Relaxed surfaces of CaTe2 (Pnnm)

Miller indices refer to the conventional cell with roughly a = 6.0 Å, b = 7.7 Å, c = 4.8 Å. A slab's termination, or an adsorbate's site, needn't be the most stable one. Unless it was free, the lattice is the bulk crystal's, which may come from another functional.

A (101) slab (8 Ca and 16 Te atoms), relaxed in r2SCAN:
24
Lattice="7.6836 0 0 0 7.7346 0 0 0 27.6315" pbc="T T F"
Te 4.72 3.796 7.46
Te 6.805 7.663 7.46
Ca 7.576 2.834 8.399
Ca 3.95 6.701 8.399
Te 2.985 2.035 8.725
Te 0.857 5.902 8.725
Te 6.792 2.936 11.406
Te 4.734 6.803 11.406
Ca 3.763 2.082 11.848
Ca 0.079 5.949 11.848
Te 0.835 1.197 12.686
Te 3.006 5.064 12.686
Te 4.677 1.94 14.945
Te 6.848 5.807 14.945
Ca 7.604 1.055 15.783
Ca 3.921 4.922 15.783
Te 2.95 0.201 16.226
Te 0.892 4.068 16.226
Te 6.827 1.102 18.907
Te 4.699 4.97 18.907
Ca 3.734 0.303 19.233
Ca 0.108 4.17 19.233
Te 2.963 3.208 20.172
Te 0.879 7.076 20.172

A (010) slab (4 Ca and 8 Te atoms), relaxed in r2SCAN:
12
Lattice="4.7749 0 0 0 6.0848 0 0 0 28.255" pbc="T T F"
Te 0 1.275 7.477
Ca 2.387 3.015 8.551
Te 0 5.092 9.057
Te 2.387 1.879 11.445
Ca 0 5.962 12.148
Te 2.387 4.075 13.122
Te 0 1.032 15.133
Ca 2.387 2.92 16.107
Te 0 4.922 16.81
Te 2.387 2.05 19.198
Ca 0 6.057 19.704
Te 2.387 4.318 20.778

A (111) slab (10 Ca and 20 Te atoms), relaxed in r2SCAN with the first 14 atoms held:
30
Lattice="7.7346 0 0 2.9478 8.5526 0 0 0 31.4121" pbc="T T F"
Te 4.851 3.13 11.821
Ca 1.839 3.603 12.8
Te 6.562 4.076 13.778
Te 8.718 8.117 14.259
Ca 5.706 7.055 14.487
Te 2.694 5.992 14.714
Te 1.903 1.48 15.196
Ca 6.626 1.953 16.174
Te 3.614 2.426 17.153
Te 5.771 6.467 17.634
Ca 2.759 5.405 17.862
Te 7.481 4.342 18.089
Te 9.638 8.383 18.571
Ca 3.678 0.303 19.549
Te 4.511 3.406 7.072
Te 8.214 6.026 8.131
Te 6.503 1.87 8.319
Ca 1.641 3.187 8.324
Ca 5.46 5.105 9.445
Te 2.192 5.717 10.318
Te 1.091 1.209 10.737
Ca 5.832 0.131 10.959
Te 5.802 7.686 11.369
Te 0.77 1.327 20.057
Te 2.611 4.551 20.902
Ca 7.092 3.881 21.124
Ca 3.039 7.395 21.74
Te 4.357 2.316 21.931
Te 6.206 6.743 21.997
Te 8.168 8.244 23.257

A (121) slab (10 Ca and 20 Te atoms), relaxed in r2SCAN with the first 13 atoms held:
30
Lattice="7.7346 0 0 -1.8391 10.7461 0 0 0 29.6446" pbc="T T F"
Te 0.064 2.726 11.922
Te 0.855 7.16 12.882
Ca 4.787 2.868 12.999
Ca 3.867 8.241 12.999
Te -0.855 9.321 13.117
Te 1.775 3.01 14.077
Te 4.851 0.099 14.608
Te 5.642 4.534 15.568
Ca 1.839 0.241 15.685
Ca 0.92 5.615 15.685
Te 3.932 6.695 15.803
Te 6.562 0.383 16.763
Te 0.064 8.219 17.294
Te 0.978 1.302 7.398
Te 6.846 3.109 8.374
Ca 3.746 2.447 8.455
Te 3.093 5.406 9.053
Te 3.527 9.603 10.067
Ca 0.516 0.16 10.291
Ca 0.215 5.327 10.357
Te 3.616 0.786 11.006
Te 4.825 5.643 11.219
Ca 5.252 2.948 18.223
Te 0.638 3.837 18.307
Ca 4.741 8.204 18.427
Te 2.359 1.604 18.601
Te 1.774 9.22 19.238
Te 4.052 5.366 19.986
Ca 0.977 6.36 20.021
Te 5.853 7.153 21.143
